Relaxed structures from a DFT study of the asymmetric 43.1° grain boundary (3 -15 5)/(13 -9 3) (Σ37) in fluorite NiSi2

They can include metastable forms and reference structures, such as a clean host or a free molecule. Learned potentials proposed many of the starting structures, and made any amorphous part.

A form of the boundary (94 Ni and 188 Si atoms), relaxed in r2SCAN:
282
Lattice="8.5162 0 0.0089 -0.8516 13.7055 0.0021 1.3657 -2.3148 32.0421" pbc="T T T"
Si 5.091 9.569 0.093
Si 0.006 1.32 0.255
Si 2.547 6.768 0.413
Ni 0.838 10.931 0.373
Si 5.088 12.212 0.58
Si -0.008 3.962 0.712
Ni 6.79 8.106 0.698
Si 2.532 9.422 0.903
Ni 4.267 5.319 1.006
Si 5.956 1.17 1.07
Si -0.012 6.614 1.213
Ni 1.704 2.509 1.331
Si 2.542 12.092 1.434
Si 5.947 3.799 1.539
Ni 6.787 13.372 1.648
Si -0.03 9.278 1.776
Si 3.404 1.026 1.919
Ni 4.212 10.59 1.992
Si 5.929 6.499 2.135
Ni 1.668 7.789 2.296
Si -0.023 11.925 2.284
Si 3.412 3.67 2.413
Ni 7.625 4.964 2.571
Si 5.934 9.133 2.625
Si 0.817 0.863 2.724
Si 3.394 6.359 2.907
Ni 5.107 2.194 2.968
Si 5.94 11.737 3.089
Si 0.824 3.52 3.25
Ni 1.672 13.124 3.311
Si 3.334 8.969 3.445
Si 6.776 0.687 3.558
Si 0.789 6.127 3.675
Ni 7.639 10.272 3.687
Si 3.349 11.602 3.944
Si 6.761 3.396 4.117
Ni 5.047 7.562 4.058
Si 0.8 8.781 4.24
Ni 2.556 4.709 4.254
Si 4.251 0.564 4.444
Si 6.726 5.992 4.497
Ni 8.474 1.87 4.62
Si 0.819 11.478 4.747
Si 4.252 3.243 4.923
Ni 5.068 12.736 4.947
Si 1.732 0.462 5.238
Ni 2.46 9.953 5.349
Si 6.734 8.731 5.365
Si 4.162 5.918 5.456
Ni -0.113 7.067 5.497
Si 1.654 3.08 5.735
Si 6.783 11.283 5.651
Si 7.634 0.221 5.955
Ni 5.892 4.504 5.983
Si 4.219 8.562 6.029
Si 1.665 5.784 6.111
Ni 3.466 1.628 6.352
Si 4.397 11.007 6.45
Si 7.345 2.72 6.63
Ni -0.024 12.513 6.616
Si 1.399 8.283 6.732
Si 5.597 0.963 7.105
Ni 0.399 4.299 7.212
Si 2.108 11.347 7.24
Ni 3.223 6.954 7.337
Si 7.261 5.896 7.478
Ni 7.626 8.226 7.504
Si 2.577 0.05 7.689
Si 4.777 5.278 7.901
Si 3.616 3.061 8.083
Si 0.156 10.146 8.081
Si 5.897 9.6 8.177
Si 8.696 0.059 8.51
Si 2.161 5.013 8.497
Ni 6.992 11.635 8.526
Si 6.159 -0.526 8.895
Si 3.542 8.684 8.936
Ni 7.104 1.717 8.962
Ni 1.255 8.091 9.109
Si 7.934 3.899 9.157
Ni 2.046 10.458 9.418
Si 2.887 12.534 9.462
Si 5.478 3.193 9.607
Si 7.226 7.56 9.65
Ni 6.219 5.404 9.71
Ni 1.961 0.255 10.031
Si 0.226 11.788 10.044
Si 2.76 2.431 10.179
Si 4.522 6.811 10.278
Ni 5.37 8.933 10.41
Si 0.293 1.829 10.513
Si 6.186 11.08 10.515
Si 2.03 6.293 10.56
Ni 1.133 4.02 10.718
Si 6.243 1.092 11.038
Si 3.7 10.457 10.972
Ni 4.549 12.652 11.081
Si 7.942 5.459 11.251
Ni 0.29 7.582 11.4
Si 1.137 9.711 11.377
Si 3.68 0.41 11.59
Ni 4.559 2.575 11.692
Si 5.39 4.752 11.76
Si 7.095 9.023 11.923
Si 1.113 -0.326 12.1
Ni 7.916 11.197 12.099
Si 2.833 4.06 12.243
Ni 3.663 6.204 12.367
Si 4.536 8.354 12.466
Ni 7.956 1.206 12.627
Si 6.251 12.731 12.622
Si 0.278 3.381 12.742
Si 1.977 7.685 12.947
Ni 2.832 9.855 13.045
Si 3.669 12.023 13.116
Si 6.248 2.659 13.252
Ni 7.078 4.825 13.357
Si 7.948 6.987 13.431
Si 1.13 11.314 13.619
Ni 2.82 -0.195 13.676
Si 3.682 1.973 13.751
Si 5.383 6.299 13.938
Ni 6.242 8.455 14.045
Si 7.082 10.619 14.144
Si 1.12 1.286 14.242
Ni 1.984 3.439 14.34
Si 2.816 5.61 14.43
Si 4.54 9.943 14.616
Si 7.084 0.588 14.73
Ni 5.384 12.118 14.7
Si 0.276 4.916 14.91
Ni 1.119 7.083 15.045
Si 1.976 9.246 15.111
Si 4.529 -0.11 15.264
Ni 5.385 2.057 15.34
Si 6.231 4.223 15.431
Si 7.942 8.562 15.622
Ni 0.288 10.727 15.728
Si 1.972 -0.807 15.757
Si 3.682 3.538 15.921
Ni 4.532 5.699 16.021
Si 5.382 7.86 16.121
Ni 8.776 0.67 16.314
Si 7.092 12.205 16.284
Si 1.122 2.836 16.419
Si 2.833 7.174 16.61
Ni 3.679 9.341 16.702
Si 4.535 11.508 16.777
Si 7.088 2.152 16.93
Ni 7.945 4.314 16.996
Si 0.271 6.481 17.122
Ni 3.68 -0.721 17.342
Si 1.98 10.81 17.311
Si 4.524 1.454 17.426
Si 6.248 5.788 17.612
Ni 7.079 7.959 17.701
Si 7.943 10.111 17.799
Si 1.981 0.779 17.897
Ni 2.822 2.942 17.996
Si 3.681 5.099 18.103
Si 5.382 9.425 18.29
Si 7.934 0.084 18.422
Ni 6.244 11.592 18.365
Si 1.116 4.41 18.61
Ni 1.986 6.573 18.684
Si 2.816 8.739 18.789
Si 5.395 -0.626 18.925
Ni 6.232 1.543 18.996
Si 7.086 3.713 19.094
Si 0.27 8.017 19.29
Si 2.813 -1.334 19.419
Ni 1.108 10.192 19.414
Si 4.528 3.044 19.575
Ni 5.401 5.194 19.674
Si 6.231 7.338 19.798
Ni 1.147 0.201 19.942
Si 7.951 11.724 19.941
Si 1.968 2.375 20.119
Si 3.674 6.646 20.281
Ni 4.505 8.822 20.349
Si 5.383 10.987 20.451
Ni 8.774 3.816 20.641
Si 7.926 1.687 20.664
Si 1.122 5.938 20.79
Ni 4.515 -1.255 20.96
Si 2.82 10.305 21.003
Si 5.364 0.941 21.069
Ni 7.931 7.378 21.324
Si 2.878 0.317 21.527
Si 7.034 5.105 21.481
Si 0.254 9.569 21.519
Ni 3.694 2.465 21.631
Si 4.542 4.586 21.763
Si 6.304 8.967 21.862
Si 8.838 -0.391 21.997
Ni 7.103 11.143 22.01
Ni 2.844 5.994 22.331
Si 1.838 3.838 22.391
Si 3.586 8.204 22.434
Si 6.177 -1.137 22.579
Ni 7.018 0.94 22.623
Ni 7.809 3.307 22.932
Si 1.13 7.498 22.884
Si 5.521 2.714 23.105
Ni 1.96 9.68 23.079
Si 2.905 11.923 23.146
Ni 2.072 -0.237 23.515
Si 6.903 6.385 23.544
Si 0.368 11.339 23.531
Si 3.167 1.797 23.864
Si 8.908 1.252 23.96
Si 5.448 8.337 23.958
Si 4.287 6.12 24.14
Si 6.487 11.348 24.352
Ni 1.438 3.172 24.537
Si 1.803 5.501 24.563
Ni 5.841 4.444 24.704
Si 6.955 0.05 24.801
Ni 8.665 7.099 24.829
Si 3.466 10.435 24.936
Si 7.664 3.114 25.309
Ni 9.088 -1.116 25.425
Si 1.718 8.677 25.412
Si 4.667 0.391 25.591
Ni 5.598 9.769 25.69
Si 7.398 5.614 25.93
Si 4.845 2.835 26.012
Ni 3.172 6.894 26.058
Si 1.43 11.176 26.086
Si 7.41 8.317 26.306
Si 2.281 0.115 26.39
Ni 9.177 4.33 26.544
Si 4.901 5.48 26.585
Ni 6.604 1.444 26.692
Si 2.33 2.667 26.676
Si 7.332 10.936 26.804
Ni 3.996 -1.338 27.094
Si 4.812 8.155 27.119
Si 8.244 -0.08 27.294
Ni 0.59 9.528 27.421
Si 2.338 5.406 27.544
Si 4.812 10.834 27.597
Si 8.264 2.617 27.801
Ni 6.507 6.688 27.787
Si 2.302 8.002 27.924
Ni 4.017 3.835 27.983
Si 5.715 -0.205 28.097
Ni 1.425 1.125 28.354
Si 8.275 5.271 28.366
Si 2.288 10.711 28.483
Si 5.73 2.428 28.597
Ni 7.392 -1.726 28.73
Si 8.24 7.878 28.791
Si 3.124 -0.339 28.952
Si 5.669 5.038 29.134
Ni 3.957 9.204 29.073
Si 8.247 10.535 29.317
Si 3.13 2.264 29.416
Ni 1.438 6.434 29.47
Si 5.652 7.727 29.628
Ni 7.396 3.608 29.745
Si 9.087 -0.527 29.757
Si 3.135 4.898 29.906
Ni 4.851 0.808 30.049
Si 5.66 10.371 30.122
Si 9.094 2.119 30.265
Ni 2.277 -1.974 30.394
Si 3.117 7.599 30.502
Si 6.522 -0.695 30.607
Ni 7.36 8.888 30.71
Si 9.076 4.783 30.828
Ni 4.797 6.078 31.035
Si 3.108 10.227 30.971
Si 6.532 1.975 31.138
Ni 2.273 3.291 31.343
Si 9.071 7.436 31.329
Si 3.976 -0.815 31.461
Si 6.517 4.629 31.628
Ni 8.225 0.466 31.668
Si 9.058 10.078 31.786
Si 3.973 1.829 31.948
Ni 5.624 -2.315 32.042

A form of the boundary (97 Ni and 194 Si atoms), relaxed in r2SCAN:
291
Lattice="8.5162 0 -0.0096 -0.8516 13.7055 -0.0026 3.5389 -2.0048 33.0579" pbc="T T T"
Si 5.536 2.735 0.073
Ni 6.382 12.303 0.21
Si -0.449 8.164 0.3
Si 2.125 13.63 0.404
Si 5.539 5.381 0.553
Ni 3.799 9.489 0.555
Si -0.448 10.806 0.789
Si 2.98 2.575 0.862
Ni 1.253 6.698 0.855
Ni 7.252 3.937 1.134
Si 5.528 8.017 1.075
Si -0.411 13.476 1.224
Si 2.978 5.225 1.361
Ni 4.666 1.088 1.481
Si 5.509 10.655 1.624
Si 0.408 2.421 1.685
Ni 1.284 11.999 1.82
Si 2.93 7.86 1.975
Si 5.504 13.302 2.098
Ni 7.182 9.179 2.207
Si 0.39 5.112 2.308
Ni 4.666 6.377 2.438
Si 6.387 2.259 2.511
Si 2.923 10.479 2.48
Ni 2.075 3.597 2.71
Si 0.369 7.705 2.799
Si 2.965 13.19 2.938
Ni 8.085 0.802 3.066
Si 6.416 4.957 3.087
Si 0.388 10.363 3.259
Si 3.803 2.155 3.371
Ni 4.64 11.641 3.494
Si 6.308 7.54 3.637
Si 0.429 13.064 3.726
Si 3.797 4.698 3.825
Ni 2.02 8.844 3.908
Si 1.225 1.999 4.215
Si 6.337 10.148 4.229
Ni 8.078 6.152 4.296
Ni 5.542 3.263 4.353
Si 3.728 7.321 4.379
Si 6.349 12.88 4.514
Si 1.232 4.527 4.714
Ni 2.974 0.625 4.802
Si 7.197 1.759 4.992
Si 3.717 10.032 4.952
Ni 8.086 11.477 5.052
Si 3.725 12.747 5.336
Ni 5.309 8.404 5.536
Si 7.183 4.44 5.591
Si 1.304 7.261 5.565
Ni 2.984 5.584 5.688
Si 1.038 9.833 5.88
Si 4.706 1.799 6.066
Ni 8.812 2.904 6.127
Si 7.274 7.376 6.218
Si 1.15 12.633 6.224
Ni 6.328 0.144 6.35
Si 4.867 4.365 6.346
Ni 7.106 9.74 6.47
Ni 2.819 11.155 6.711
Si 1.869 1.267 6.82
Si 4.368 6.894 6.982
Si 6.927 12.034 7.04
Si 4.952 10.018 7.25
Si 1.394 4.443 7.431
Si 7.107 1.938 7.632
Ni 2.058 6.638 7.696
Ni 0.361 8.452 7.806
Si 4.329 12.562 7.79
Si 8.243 6.165 8.049
Ni 4.861 3.082 8.284
Si 3.776 0.982 8.429
Si 1.381 10.487 8.388
Si 5.604 5.305 8.54
Si 7.347 9.822 8.746
Si 1.307 0.335 9.004
Ni 8.13 11.93 9.023
Si 3.124 4.635 9.052
Ni 3.983 6.793 9.264
Si 4.647 8.993 9.357
Si 7.241 -0.391 9.475
Si 2.117 8.245 9.468
Si 8.975 3.852 9.614
Ni 8.11 1.722 9.661
Si 6.438 3.243 9.984
Ni 7.312 5.461 10.082
Si 8.153 7.679 10.081
Ni 2.954 10.403 10.056
Si 3.867 12.565 10.09
Si 3.931 2.59 10.447
Si 1.326 11.967 10.509
Ni 3.075 0.426 10.583
Si 5.64 6.942 10.77
Ni 6.479 9.118 10.822
Si 7.288 11.291 11.008
Si 1.339 1.874 11.128
Ni 2.219 4.043 11.164
Si 3.044 6.222 11.25
Si 4.739 10.539 11.471
Si 7.269 1.178 11.667
Si 9.006 5.528 11.697
Ni 1.305 7.704 11.725
Ni 5.567 12.71 11.651
Si 2.144 9.854 12.038
Si 4.751 0.544 12.139
Ni 5.572 2.725 12.125
Si 6.45 4.872 12.187
Si 8.153 9.201 12.415
Si 2.179 -0.161 12.63
Ni 8.991 11.373 12.613
Si 3.882 4.18 12.76
Ni 4.752 6.335 12.857
Si 5.608 8.493 12.918
Ni 8.99 1.307 13.237
Si 1.339 3.472 13.248
Si 7.295 12.842 13.159
Si 3.013 7.795 13.387
Ni 3.907 9.94 13.58
Si 7.278 2.798 13.733
Si 4.71 12.128 13.676
Ni 8.143 4.952 13.815
Si 8.993 7.118 13.869
Si 2.207 11.456 14.126
Ni 3.878 -0.057 14.213
Si 4.718 2.125 14.23
Si 6.444 6.433 14.437
Ni 7.307 8.599 14.512
Si 8.129 10.767 14.649
Si 2.177 1.419 14.795
Ni 3.02 3.584 14.865
Si 3.89 5.74 14.93
Si 5.605 10.066 15.145
Ni 6.432 12.246 15.235
Si 8.118 0.721 15.292
Si 1.315 5.057 15.444
Ni 2.174 7.217 15.494
Si 3.039 9.37 15.645
Si 5.594 0.039 15.767
Ni 6.413 2.218 15.82
Si 7.294 4.377 15.931
Si 9.002 8.699 16.108
Ni 1.347 10.87 16.193
Si 3.012 -0.654 16.277
Si 4.719 3.691 16.452
Ni 5.583 5.846 16.531
Si 6.447 8.001 16.609
Si 8.154 12.346 16.784
Ni 9.819 0.822 16.869
Si 2.164 2.993 16.954
Si 3.872 7.315 17.13
Ni 4.754 9.474 17.242
Si 5.572 11.653 17.294
Si 8.127 2.322 17.416
Ni 8.992 4.475 17.568
Si 9.851 6.635 17.617
Ni 4.734 -0.554 17.826
Si 3.048 10.971 17.769
Si 5.562 1.626 17.916
Si 7.277 5.952 18.132
Ni 8.147 8.108 18.196
Si 8.99 10.273 18.266
Si 3.038 0.925 18.413
Ni 3.86 3.093 18.549
Si 4.723 5.259 18.624
Si 6.448 9.567 18.831
Ni 7.288 11.749 18.848
Si 8.96 0.236 18.936
Si 2.174 4.574 19.192
Ni 3.024 6.74 19.247
Si 3.889 8.894 19.328
Si 6.456 -0.436 19.385
Ni 7.259 1.752 19.482
Si 8.153 3.897 19.674
Si 9.828 8.22 19.813
Ni 2.176 10.385 19.825
Si 3.871 -1.15 19.902
Si 5.558 3.199 20.143
Ni 6.415 5.357 20.204
Si 7.284 7.512 20.302
Ni 2.176 0.319 20.449
Si 8.988 11.853 20.431
Si 3.013 2.491 20.647
Si 4.716 6.82 20.875
Ni 5.594 8.967 20.937
Si 6.416 11.148 20.922
Si 9.022 1.838 21.023
Ni 9.861 3.988 21.337
Ni 5.599 -1.018 21.41
Si 2.161 6.164 21.365
Si 3.898 10.514 21.394
Si 6.427 1.153 21.591
Si 8.123 5.47 21.811
Ni 8.947 7.649 21.898
Si 9.827 9.818 21.933
Si 3.878 0.401 22.054
Ni 4.687 2.574 22.239
Si 5.526 4.75 22.291
Ni 8.091 11.266 22.478
Si 9.84 -0.275 22.552
Si 7.235 9.102 22.615
Si 7.3 -0.873 22.971
Ni 8.212 1.289 23.005
Si 3.013 4.013 22.981
Ni 3.855 6.231 22.98
Si 4.728 8.449 23.077
Si 2.191 7.84 23.447
Ni 3.056 9.97 23.401
Si 9.049 3.447 23.593
Si 3.925 12.083 23.586
Si 6.519 2.699 23.705
Ni 7.183 4.899 23.798
Ni 3.037 -0.238 24.038
Si 8.042 7.057 24.01
Si 9.859 11.357 24.057
Si 3.82 1.87 24.316
Si 5.562 6.387 24.522
Si 7.391 10.71 24.633
Si 9.785 1.205 24.673
Ni 6.306 8.61 24.778
Si 2.923 5.527 25.012
Si 6.838 -0.87 25.272
Ni 10.806 3.24 25.256
Ni 9.109 5.054 25.366
Si 4.059 9.754 25.429
Si 9.773 7.249 25.63
Si 6.214 1.674 25.811
Si 4.239 -0.342 26.022
Si 6.799 4.798 26.079
Si 9.297 10.425 26.241
Ni 8.347 0.537 26.351
Ni 4.06 1.952 26.591
Si 6.299 7.327 26.715
Ni 4.839 11.548 26.712
Si 10.016 -0.941 26.837
Si 3.893 4.316 26.843
Ni 2.354 8.788 26.935
Si 6.46 9.893 26.996
Si 10.129 1.859 27.182
Ni 8.183 6.108 27.374
Ni 5.858 3.288 27.525
Si 9.862 4.431 27.496
Si 3.984 7.252 27.47
Si 7.441 -1.055 27.725
Ni 3.08 0.215 28.009
Si 7.449 1.66 28.109
Si 3.97 9.933 28.069
Si 9.935 7.165 28.347
Ni 8.192 11.067 28.259
Si 4.818 -1.188 28.547
Si 7.438 4.371 28.682
Ni 5.624 8.429 28.708
Si 4.829 1.544 28.832
Ni 3.089 5.54 28.766
Si 9.941 9.693 28.847
Ni 9.146 2.848 29.153
Si 7.369 6.994 29.236
Si 10.737 -1.372 29.335
Si 4.859 4.152 29.425
Ni 6.527 0.051 29.568
Si 7.363 9.537 29.691
Si 10.778 1.329 29.802
Si 4.751 6.735 29.974
Ni 3.081 10.89 29.995
Si 8.201 -1.498 30.123
Si 10.798 3.987 30.262
Ni 9.091 8.095 30.351
Si 8.243 1.213 30.582
Ni 6.5 5.315 30.624
Si 4.779 9.433 30.551
Si 10.777 6.58 30.753
Ni 3.984 2.513 30.854
Si 5.662 -1.61 30.964
Si 8.236 3.832 31.086
Ni 9.882 -0.306 31.242
Si 5.657 1.037 31.437
Si 10.759 9.271 31.377
Ni 6.5 10.604 31.58
Si 8.189 6.467 31.7
Si 11.577 -1.784 31.837
Ni 3.914 7.755 31.927
Si 5.638 3.675 31.986
Ni 9.913 4.994 32.206
Si 8.187 9.117 32.199
Si 11.614 0.886 32.272
Ni 7.367 2.203 32.506
Si 5.628 6.311 32.508
Si 9.042 -1.938 32.657
Si 11.615 3.528 32.761
Ni 4.784 -0.611 32.851
Si 5.63 8.957 32.989

A form of the boundary (94 Ni and 188 Si atoms), relaxed in r2SCAN:
282
Lattice="8.5162 0 -0.0037 -0.8516 13.7055 -0.0039 0.8249 -2.7606 32.0691" pbc="T T T"
Ni 4.258 0 0
Si 5.113 9.597 0.103
Si -0.013 1.317 0.23
Si 2.555 6.778 0.403
Ni 0.87 10.921 0.353
Si 5.104 12.236 0.588
Si -0.015 3.95 0.698
Ni 6.801 8.106 0.679
Si 2.573 9.446 0.922
Ni 4.241 5.297 0.998
Si 5.942 1.165 1.084
Si -0.005 6.624 1.22
Ni 1.672 2.477 1.319
Si 2.554 12.083 1.447
Si 5.922 3.796 1.555
Ni 6.789 13.394 1.649
Si -0.02 9.28 1.763
Si 3.373 1.006 1.91
Ni 4.25 10.634 2.015
Si 5.937 6.483 2.086
Ni 1.705 7.803 2.288
Si -0.032 11.924 2.256
Si 3.384 3.642 2.396
Ni 7.639 4.952 2.558
Si 5.95 9.149 2.611
Si 0.803 0.848 2.741
Si 3.398 6.337 2.922
Ni 5.056 2.177 2.985
Si 0.8 3.484 3.231
Si 5.934 11.794 3.175
Ni 1.653 13.084 3.302
Si 3.39 9.005 3.46
Si 6.756 0.702 3.551
Si 0.825 6.113 3.635
Ni 7.635 10.304 3.647
Ni 5.091 7.552 3.975
Si 3.406 11.635 4.028
Si 6.76 3.372 4.051
Ni 2.533 4.639 4.25
Si 0.844 8.845 4.193
Si 4.183 0.535 4.426
Si 6.743 5.998 4.467
Ni 8.427 1.856 4.637
Si 0.812 11.422 4.738
Si 4.214 3.149 5.001
Ni 5.085 12.888 5.035
Si 1.591 0.321 5.21
Si 4.203 5.905 5.335
Si 6.741 8.728 5.278
Ni -0.088 7.14 5.384
Ni 2.535 9.967 5.35
Si 1.59 3.038 5.693
Si 6.555 11.201 5.753
Ni 5.92 4.478 5.869
Si 7.639 0.271 6.092
Si 1.562 5.684 6.087
Si 4.307 8.596 6.095
Ni 3.186 1.448 6.32
Si 7.387 2.813 6.637
Si 1.521 8.222 6.564
Ni -0.117 12.324 6.628
Si 5.182 0.413 6.956
Si 7.531 5.707 7.04
Ni 3.266 6.823 7.137
Si 1.954 11.111 7.22
Ni 5.042 2.703 7.283
Ni 0.616 4.098 7.429
Ni 7.825 7.987 7.615
Si 2.421 -0.153 7.713
Si 4.786 5.054 7.82
Si -0.075 10.108 7.921
Si 2.874 2.987 8.051
Si 5.855 9.266 8.051
Ni 6.712 11.417 8.447
Si 8.439 -0.17 8.479
Si 2.273 5.29 8.493
Ni 6.838 1.491 8.79
Si 3.285 8.296 8.923
Si 5.049 12.926 8.871
Si 7.757 3.698 9.196
Si 0.855 7.907 9.326
Ni 1.743 10.101 9.444
Si 5.252 3.002 9.537
Si 2.573 12.22 9.464
Si 6.843 7.295 9.615
Ni 5.962 5.166 9.792
Ni 1.668 -0.017 10.012
Si -0.063 11.522 10.019
Si 2.439 2.19 10.196
Si 4.258 6.574 10.346
Ni 5.128 8.74 10.356
Si 8.471 1.554 10.483
Si 5.916 10.876 10.471
Si 1.705 5.83 10.731
Si 5.971 0.867 10.936
Ni 0.775 3.649 10.909
Si 3.436 10.202 10.967
Ni 4.237 12.421 11.023
Si 7.664 5.198 11.311
Ni 0.003 7.347 11.396
Si 0.834 9.503 11.482
Si 3.387 0.178 11.58
Ni 4.295 2.336 11.609
Si 5.101 4.514 11.793
Si 6.796 8.794 11.928
Si 0.83 -0.565 12.101
Ni 7.634 10.967 12.091
Si 2.562 3.786 12.274
Ni 3.365 5.968 12.403
Si 4.256 8.128 12.441
Ni 7.633 0.919 12.603
Si 5.933 12.47 12.602
Si 8.458 3.088 12.872
Si 1.689 7.455 12.969
Ni 2.555 9.622 13.058
Si 3.385 11.794 13.098
Si 5.95 2.414 13.229
Ni 6.773 4.585 13.418
Si 7.639 6.751 13.444
Si 0.843 11.096 13.639
Ni 2.537 -0.425 13.683
Si 3.412 1.737 13.725
Si 5.089 6.061 13.961
Ni 5.929 8.227 14.036
Si 6.787 10.384 14.146
Si 0.816 1.038 14.241
Ni 1.716 3.185 14.383
Si 2.518 5.371 14.461
Si 4.241 9.707 14.645
Si 6.785 0.337 14.729
Ni 5.081 11.874 14.697
Si 8.511 4.673 14.945
Ni 0.813 6.855 15.05
Si 1.688 9.015 15.135
Si 4.238 -0.342 15.279
Ni 5.098 1.826 15.325
Si 5.93 3.989 15.468
Si 7.633 8.337 15.615
Ni -0.004 10.497 15.74
Si 1.689 -1.034 15.778
Si 3.403 3.298 15.952
Ni 4.238 5.467 16.034
Si 5.086 7.647 16.11
Ni 8.494 0.448 16.321
Si 6.8 11.979 16.283
Si 0.857 2.608 16.447
Si 2.559 6.956 16.594
Ni 3.391 9.119 16.736
Si 4.251 11.287 16.783
Si 6.802 1.93 16.926
Ni 7.677 4.09 17.011
Si -0.021 6.271 17.117
Si 1.705 10.608 17.333
Ni 3.409 -0.929 17.365
Si 4.249 1.238 17.417
Si 5.971 5.574 17.601
Ni 6.774 7.76 17.679
Si 7.674 9.907 17.82
Si 1.703 0.561 17.915
Ni 2.561 2.718 18.026
Si 3.401 4.884 18.1
Si 5.078 9.208 18.337
Si 7.646 -0.152 18.423
Ni 5.953 11.37 18.379
Si 0.851 4.194 18.617
Ni 1.717 6.36 18.644
Si 2.54 8.531 18.832
Si 5.104 -0.849 18.964
Ni 5.935 1.323 19.003
Si 6.801 3.489 19.092
Si 0.032 7.857 19.189
Si 2.557 -1.525 19.459
Ni 0.857 10.026 19.458
Si 4.233 2.817 19.621
Ni 5.124 4.976 19.658
Si 5.927 7.159 19.788
Ni 0.855 -0.022 19.971
Si 7.659 11.51 19.961
Si 1.693 2.151 20.134
Si 3.389 6.431 20.269
Ni 4.194 8.609 20.452
Si 5.103 10.767 20.482
Si 7.656 1.442 20.58
Ni 8.486 3.598 20.666
Si 0.825 5.747 20.751
Ni 4.252 -1.476 21.038
Si 5.054 0.743 21.095
Si 2.519 10.078 21.125
Ni 7.715 7.296 21.153
Si 6.784 5.115 21.331
Si 2.573 0.069 21.591
Si 0.018 9.391 21.578
Ni 3.361 2.205 21.705
Si 4.231 4.371 21.715
Si 6.05 8.755 21.865
Si 8.553 -0.577 22.042
Ni 6.821 10.962 22.049
Ni 2.528 5.779 22.269
Si 1.646 3.65 22.446
Si 3.238 7.943 22.524
Si 5.917 -1.275 22.597
Ni 6.746 0.844 22.617
Si 7.634 3.038 22.735
Si 0.732 7.247 22.865
Si 5.204 2.649 23.138
Si 3.44 -1.982 23.19
Ni 1.652 9.454 23.272
Ni 1.778 -0.472 23.614
Si 6.216 5.655 23.568
Si 0.051 11.115 23.582
Si 2.634 1.679 24.011
Si 5.616 7.958 24.01
Si 8.564 0.837 24.14
Si 3.703 5.891 24.242
Si 6.069 11.098 24.348
Ni 0.665 2.958 24.446
Ni 7.873 6.847 24.632
Si 6.535 -0.166 24.842
Ni 3.447 8.242 24.778
Ni 5.224 4.122 24.925
Si 0.958 5.238 25.021
Si 3.308 10.532 25.105
Ni 8.606 -1.379 25.434
Si 1.102 8.132 25.424
Si 6.969 2.723 25.497
Ni 5.303 9.497 25.741
Si 4.183 2.349 25.966
Si 6.927 5.261 25.975
Si 0.85 10.674 25.969
Ni 2.57 6.467 26.192
Si 1.935 -0.257 26.309
Si 6.899 7.906 26.368
Ni 5.955 0.978 26.711
Ni 8.578 3.805 26.678
Si 4.286 5.04 26.726
Si 1.748 2.217 26.784
Si 6.898 10.623 26.851
Ni 3.404 -1.943 27.027
Si 4.275 7.796 27.061
Si 7.677 -0.477 27.324
Ni 0.063 9.089 27.424
Si 1.747 4.947 27.595
Si 4.306 10.41 27.636
Ni 5.957 6.306 27.812
Si 7.646 2.1 27.868
Si 5.083 -0.69 28.033
Si 1.73 7.573 28.01
Ni 3.399 3.393 28.086
Ni 0.855 0.641 28.414
Si 7.664 4.832 28.427
Si 1.733 10.243 28.511
Si 5.099 1.94 28.602
Ni 6.837 -2.139 28.759
Si 7.689 7.461 28.831
Si 2.556 -0.849 28.886
Si 5.092 4.608 29.14
Ni 3.433 8.768 29.077
Si 7.686 10.097 29.32
Si 2.539 1.796 29.451
Ni 0.851 5.993 29.503
Si 5.105 7.303 29.665
Si 8.522 -0.979 29.806
Ni 6.784 3.142 29.774
Ni 4.239 0.311 30.046
Si 2.552 4.462 29.975
Si 5.117 9.939 30.151
Si 8.51 1.665 30.298
Ni 1.7 -2.449 30.413
Si 2.568 7.149 30.507
Si 5.935 -1.138 30.614
Ni 6.818 8.468 30.742
Si 8.495 4.321 30.841
Si 2.548 9.78 30.978
Si 5.917 1.499 31.139
Ni 4.248 5.648 31.064
Ni 1.688 2.839 31.382
Si 8.505 6.995 31.363
Si 3.386 -1.291 31.474
Ni 7.619 0.024 31.708
Si 5.934 4.167 31.658
Si 8.503 9.628 31.831
Si 3.377 1.348 31.958
